Relaxed surfaces of KYGeS3 (P21/m)

Miller indices refer to the conventional cell with roughly a = 9.6 Å, b = 4.0 Å, c = 7.7 Å, beta = 95.2°. A slab's termination, or an adsorbate's site, needn't be the most stable one. Unless it was free, the lattice is the bulk crystal's, which may come from another functional.

A (100) slab (4 Ge, 4 K, 12 S and 4 Y atoms), relaxed in r2SCAN+rVV10:
24
Lattice="3.9423 0 0 0 7.8485 0 0 0 34.3024" pbc="T T F"
Ge 0.986 5.697 7.805
S 2.957 4.551 8.893
S 0.986 7.572 9.181
K 0.986 2.598 10.483
Y 2.957 6.532 10.754
S 0.986 5.439 12.319
S 2.957 0.933 12.38
Y 0.986 7.693 13.93
K 2.957 3.783 14.249
S 2.957 6.671 15.528
S 0.986 1.819 15.773
Ge 2.957 0.73 16.925
Ge 0.986 4.892 17.377
S 2.957 3.803 18.529
S 0.986 6.8 18.774
K 0.986 1.839 20.053
Y 2.957 5.777 20.373
S 0.986 4.689 21.922
S 2.957 0.183 21.983
Y 0.986 6.938 23.548
K 2.957 3.023 23.819
S 2.957 5.899 25.121
S 0.986 1.071 25.41
Ge 2.957 7.774 26.497

A (11-1) slab (8 Ge, 8 K, 24 S and 8 Y atoms), relaxed in r2SCAN+rVV10:
48
Lattice="8.7829 0 0 -2.4328 10.1064 0 0 0 28.9675" pbc="T T F"
S 6.26 7.449 7.986
Ge 4.681 5.884 8.228
S 2.822 7.317 8.807
K 0.14 8.954 8.806
Y 4.697 9.273 9.154
S 0.232 1.061 9.357
S 5.245 1.096 9.531
K 2.702 3.18 9.758
Y 7.251 2.865 10.179
S 0.07 4.963 10.395
S 5.336 4.868 10.659
Ge 7.174 6.429 11.078
Ge 2.754 6.948 11.226
S 4.524 8.523 11.662
S 0.929 8.468 11.899
Y 5.11 0.377 12.183
K 0.79 0.079 12.346
S 7.152 2.204 12.717
S 3.293 2.253 12.948
K 0.958 4.418 13.313
Y 5.292 4.103 13.388
S 7.074 6.1 13.634
S 3.543 6.006 14.191
Ge 5.27 7.585 14.492
Ge 1.015 8.081 14.476
S 2.742 9.66 14.776
S -0.789 9.565 15.333
Y 3.426 1.456 15.58
K 7.761 1.141 15.655
S 5.425 3.306 16.02
S 1.566 3.355 16.251
K -0.855 5.48 16.622
Y 3.609 5.182 16.785
S 5.357 7.198 17.069
S 1.762 7.143 17.305
Ge 3.532 8.717 17.742
Ge -0.889 9.236 17.889
S 3.382 0.691 18.308
S -0.135 0.596 18.572
Y 1.467 2.694 18.789
K 6.016 2.379 19.21
S 3.473 4.463 19.437
S -0.296 4.498 19.61
Y 1.589 6.392 19.813
K 6.145 6.711 20.162
S 3.464 8.349 20.16
Ge 1.604 9.782 20.739
S 0.025 8.217 20.982

A (21-1) slab (8 Ge, 8 K, 24 S and 8 Y atoms), relaxed in r2SCAN+rVV10 with the first 24 atoms held:
48
Lattice="8.7829 0 0 -4.2023 11.7057 0 0 0 24.8185" pbc="T T F"
S 0.079 5.991 10.666
S 0.168 1.962 10.848
K 2.716 4.236 10.819
S 4.523 9.72 10.781
Y 6.925 0.07 10.931
Ge 2.823 8.083 10.885
Y 7.102 3.971 11.001
Ge -1.781 7.663 11.048
S 5.076 2.078 11.084
K -1.674 11.51 11.113
S 5.301 6.025 11.152
S 0.963 9.755 11.266
S -1.691 8.011 13.552
S 6.956 0.035 13.667
S 7.181 3.982 13.734
K 0.946 6.256 13.705
Y 5.156 2.09 13.817
Ge 1.054 10.103 13.771
Y 5.332 5.991 13.887
Ge 5.232 9.683 13.934
K 0.759 1.825 14
S 3.307 4.098 13.97
S 3.532 8.046 14.038
S 3.396 0.069 14.152
S -2.573 7.7 7.713
K 4.457 2.103 7.839
S 1.824 3.936 7.862
S -2.263 11.624 7.914
Ge 0.09 5.486 8.122
K 0.089 9.381 8.1
S 6.927 0.019 8.177
Y 0.182 1.915 8.233
Y 4.609 9.789 8.179
S 7.088 3.892 8.263
Ge 4.656 6.224 8.342
S 2.761 7.785 8.474
S -3.488 9.981 16.345
Ge 3.4 11.542 16.476
S 5.17 2.168 16.556
Y 3.292 4.145 16.585
S 5.331 6.041 16.641
Y 3.447 7.977 16.64
Ge 3.384 0.574 16.697
K -0.817 8.385 16.719
S 1.535 6.142 16.905
S 1.65 2.125 16.956
K -0.983 3.957 16.98
S 1.845 10.066 17.106

A (11-2) slab (8 Ge, 8 K, 24 S and 8 Y atoms), relaxed in r2SCAN+rVV10:
48
Lattice="10.3951 0 0 3.5505 10.5431 0 0 0 27.6787" pbc="T T F"
Ge 8.252 5.698 8.212
S 10.061 7.274 8.281
S 9.385 3.802 8.475
K 5.964 8.222 9.01
Y 11.516 5.189 9.297
S 3.461 6.511 9.335
S 2.473 3.036 10.24
K 10.059 1.417 10.376
Ge 9.715 8.12 10.525
Y 4.644 4.487 10.703
S 7.056 5.963 10.727
S 11.582 9.676 10.767
S 6.359 2.642 11.543
S 10.762 6.278 11.573
K 4.108 0.46 11.746
Y 2.722 7.687 11.706
Ge 8.152 4.105 11.816
S 5 9.164 11.98
S 3.998 5.547 13.015
K 1.33 3.679 13.144
Ge 11.155 10.433 13.143
Y 6.292 7.041 13.224
S 9.477 1.52 13.527
S 8.54 8.504 13.553
S 12.321 8.608 14.126
S 7.833 5.05 14.152
K 5.585 2.891 14.534
Ge 9.706 6.68 14.536
Y 4.174 10.071 14.455
S 2.917 1.022 14.663
S 5.466 7.949 15.699
Ge 9.158 2.465 15.863
K 2.807 6.11 15.933
Y 7.743 9.426 15.973
S 6.548 0.292 16.105
S 10.951 3.928 16.135
S 9.278 7.437 16.911
S 10.254 0.606 16.952
Y 2.271 2.083 16.975
Ge 11.145 8.993 17.154
K 7.251 5.153 17.303
S 4.442 3.534 17.439
S 3.454 0.059 18.344
Y 5.794 1.381 18.382
K 4.502 8.891 18.669
S 7.926 2.768 19.204
S 10.799 9.839 19.398
Ge 9.058 0.871 19.466

A (31-2) slab (10 Ge, 10 K, 30 S and 10 Y atoms), relaxed in r2SCAN+rVV10:
60
Lattice="11.1249 0 0 2.2194 12.3726 0 0 0 27.0023" pbc="T T F"
K 1.407 4.614 7.886
S 3.181 6.937 8.557
Ge 4.544 8.928 8.722
S 3.828 3.213 8.919
S 6.553 7.788 9.049
Y 5.347 5.452 9.311
S 6.576 11.776 9.508
S 10.097 12.25 9.545
Y 5.893 1.647 9.586
S 7.475 3.845 9.588
K 9.304 6.553 9.991
Ge 8.633 10.577 9.96
K 9.902 2.017 10.675
S 11.43 8.794 10.681
Ge 12.791 10.724 10.799
S 11.956 4.878 10.995
S 3.8 9.476 11.112
Y 2.423 7.177 11.158
Y 3.011 3.328 11.519
S 1.566 1.067 11.668
S 4.592 5.592 11.825
Ge 5.922 12.115 11.807
S 5.108 1.676 12.088
K 6.582 8.342 12.087
K 7.215 3.985 12.803
S 8.68 10.635 12.758
Ge 7.801 0.22 12.984
S 9.199 6.722 13.161
S 12.187 11.279 13.18
Y 10.82 8.948 13.323
Y 11.328 5.111 13.679
S 9.961 2.779 13.823
S 1.824 7.337 13.842
Ge 1.002 1.466 14.018
S 2.343 3.424 14.245
K 3.808 10.073 14.199
S 3.696 0.01 14.914
K 4.441 5.717 14.915
Ge 5.101 1.943 15.195
S 6.431 8.467 15.177
S 7.238 0.619 15.334
Y 8.012 10.73 15.484
Y 8.6 6.881 15.844
S 7.223 4.582 15.89
S 10.192 9.18 16.007
Ge 9.356 3.335 16.203
S 10.718 5.264 16.321
K 12.246 12.041 16.328
Ge 2.39 3.481 17.043
K 1.719 7.506 17.012
Y 2.911 0.038 17.416
S 3.548 10.214 17.414
S 0.926 1.808 17.458
S 4.447 2.282 17.494
Y 5.676 8.606 17.691
S 4.47 6.271 17.954
S 7.195 10.846 18.083
Ge 6.479 5.13 18.28
S 7.842 7.121 18.445
K 9.616 9.444 19.116

A (210) slab (8 Ge, 8 K, 24 S and 8 Y atoms), relaxed in r2SCAN+rVV10:
48
Lattice="7.8485 0 0 -0.7422 12.415 0 0 0 27.5238" pbc="T T F"
S 4.489 2.912 7.865
K 4.017 9.863 8.24
Ge 5.58 1.012 8.454
S 5.414 6.91 8.507
S 7.013 10.492 8.652
Y 6.252 4.454 9.062
S 7.488 2.005 9.419
Y -0.366 8.039 9.623
S 0.771 5.631 9.996
Ge 0.528 11.471 10.123
K 2.484 2.921 10.165
S 1.766 9.395 10.73
S 4.533 0.373 10.837
K 3.659 6.949 11.103
Ge 4.819 10.703 11.539
S 5.354 4.282 11.561
Y 6.512 1.823 11.939
S 6.64 8.005 12.113
S 6.846 11.715 12.37
Y -0.2 5.489 12.514
S 0.89 3.07 13.032
Ge 0.755 9.034 12.981
K 2.628 0.391 13.291
S 1.788 6.86 13.751
S 3.834 10.356 13.773
K 3.736 4.409 14.232
S 5.475 1.731 14.492
Ge 4.867 8.181 14.543
Y 5.821 11.727 15.01
S 6.624 5.501 15.153
S 6.83 9.211 15.411
Y -0.148 2.978 15.585
S 1.01 0.519 15.963
Ge 0.803 6.513 15.985
K 1.963 10.267 16.421
S 1.831 4.428 16.687
S 3.855 7.821 16.794
K 3.88 1.88 17.359
Ge 5.094 5.745 17.401
S 4.85 11.584 17.527
Y 5.988 9.177 17.901
S 6.724 2.796 18.105
Y 0.112 0.347 18.461
S 6.458 6.723 18.872
S 0.208 10.306 19.016
Ge 0.784 3.789 19.069
K 1.605 7.353 19.284
S 1.875 1.889 19.659
